Cubic Nb6FeRu from first principles

This crystal was modelled from Nb6FeRh (Pm-3; itself a constructed crystal) by replacing Rh by Ru.

Method
We optimised the atoms and lattice with plane-wave r2SCAN in VASP, keeping the symmetry. For comparison we relaxed it with PBEsol (VASP), the machine-learned potential PET-OMat-S and BEEF-vdW (VASP).

Computing times, on virtual CPUs of a shared Intel Xeon server
Method | k-points | One run
r2SCAN (VASP) | 7×7×7 | 3.2 min on 1 CPU
PBEsol (VASP) | 7×7×7 | 89 s on 1 CPU
BEEF-vdW (VASP) | 7×7×7 | 2.1 min on 1 CPU
PET-OMat-S | n/a | under 1 s on 1 CPU
One run is the wall time to compute the 8-atom cell from scratch, at fixed geometry with those k-points, plus any analysis of its bands, orbitals and charges, which differs between methods.

The properties listed below are for a state with no moment on Fe. BEEF-vdW is a GGA with nonlocal correlation for dispersion forces, fitted with surface chemistry in mind. The density of states is a broadened average over interpolated bands, and can be 20% or more from the value at the Fermi level itself.

Structure
Cubic, Pm-3 (No. 200), with a = 5.097 Å
Fe 1a (0, 0, 0)
Nb 6f (0, 1/2, 0.248)
Ru 1b (1/2, 1/2, 1/2)

Stability
At 0 K, PBEsol finds no imaginary vibration at the zone centre.

Properties
Formation energy (eV/atom): r2SCAN gives −0.069, PBEsol gives −0.118, PET-OMat-S gives −0.079, BEEF-vdW gives −0.100
Volume per atom (Å³): r2SCAN gives 16.55, PBEsol gives 16.17, PET-OMat-S gives 16.96, BEEF-vdW gives 16.79
Bulk modulus (GPa): r2SCAN gives 213, PBEsol gives 218, PET-OMat-S gives 196, BEEF-vdW gives 198
Density of states at E_F (states/eV per atom): r2SCAN gives 0.70, PBEsol gives 0.77, BEEF-vdW gives 0.79
Shear modulus (GPa): r2SCAN gives 75, PBEsol gives 77, PET-OMat-S gives 72, BEEF-vdW gives 72
Debye temperature from elasticity (K): r2SCAN gives 380, PBEsol gives 384, PET-OMat-S gives 373, BEEF-vdW gives 373
Highest phonon at Γ (cm⁻¹): PBEsol gives 307, PET-OMat-S gives 294

It has no band gap in r2SCAN, and the states at the Fermi level are mainly Nb d and Fe d.